Relaxed point defects in Ca2AgAs4Cd3 (P-3m1)

Each is one defect in a periodic cell, named by the atoms that it adds and removes. Nearby atoms may have rearranged, and its site needn't be the most stable one. Unless it was free, the lattice is the bulk crystal's, which may come from another functional.

One Ca vacancy (Ag6As24Ca11Cd18), relaxed in r2SCAN:
59
Lattice="8.7414 0 -7.1595 -4.3707 7.5703 -7.1595 4.3707 7.5703 7.1595" pbc="T T T"
Cd 2.148 6.293 -9.825
Cd 6.588 6.284 -9.825
Cd 4.376 10.134 -9.825
As 4.369 5.035 -8.888
As 2.176 8.839 -8.888
As 6.567 8.837 -8.888
Ca 2.185 3.785 -7.16
Ca 6.564 3.783 -7.165
Ca -0.005 7.565 -7.165
Ca 4.371 7.57 -7.17
Ca 6.554 11.363 -7.165
As 4.375 2.522 -5.507
As -0.004 10.091 -5.507
As 8.741 10.098 -5.507
As 8.743 2.589 -5.429
As -2.13 6.275 -5.429
As 2.172 6.298 -5.442
As 6.572 6.302 -5.442
As 4.368 10.111 -5.442
As 6.499 13.848 -5.429
Cd 6.573 1.256 -4.587
Cd -2.199 8.82 -4.587
Cd 8.738 12.635 -4.587
Ag 0.019 5.017 -4.497
Cd 4.381 5.01 -4.515
Ag 8.758 5.078 -4.497
Cd 2.148 8.842 -4.515
Cd 6.583 8.859 -4.515
Ag 4.335 12.616 -4.497
Ag 4.406 2.524 -2.662
Ag -0.017 10.063 -2.662
Ag 8.723 10.124 -2.662
Cd 0.004 2.506 -2.572
Cd 2.158 6.281 -2.644
Cd 6.593 6.299 -2.644
Cd 10.94 6.321 -2.572
Cd 4.361 10.131 -2.644
Cd 2.168 13.884 -2.572
As 2.243 1.293 -1.731
As 0.001 5.043 -1.653
As 4.373 5.03 -1.718
As 8.745 5.05 -1.653
As 2.169 8.839 -1.718
As 6.57 8.843 -1.718
As 10.871 8.866 -1.731
As -0.002 12.552 -1.731
As 4.367 12.619 -1.653
Ca 2.188 3.778 0.006
Ca 6.556 3.785 0
Ca 0 7.57 0
Ca 4.371 7.57 0.01
Ca 8.747 7.576 0.006
Ca 2.178 11.357 0.006
As 2.174 6.304 1.728
As 6.566 6.301 1.728
As 4.372 10.106 1.728
Cd 4.366 5.007 2.665
Cd 6.593 8.848 2.665
Cd 2.153 8.857 2.665
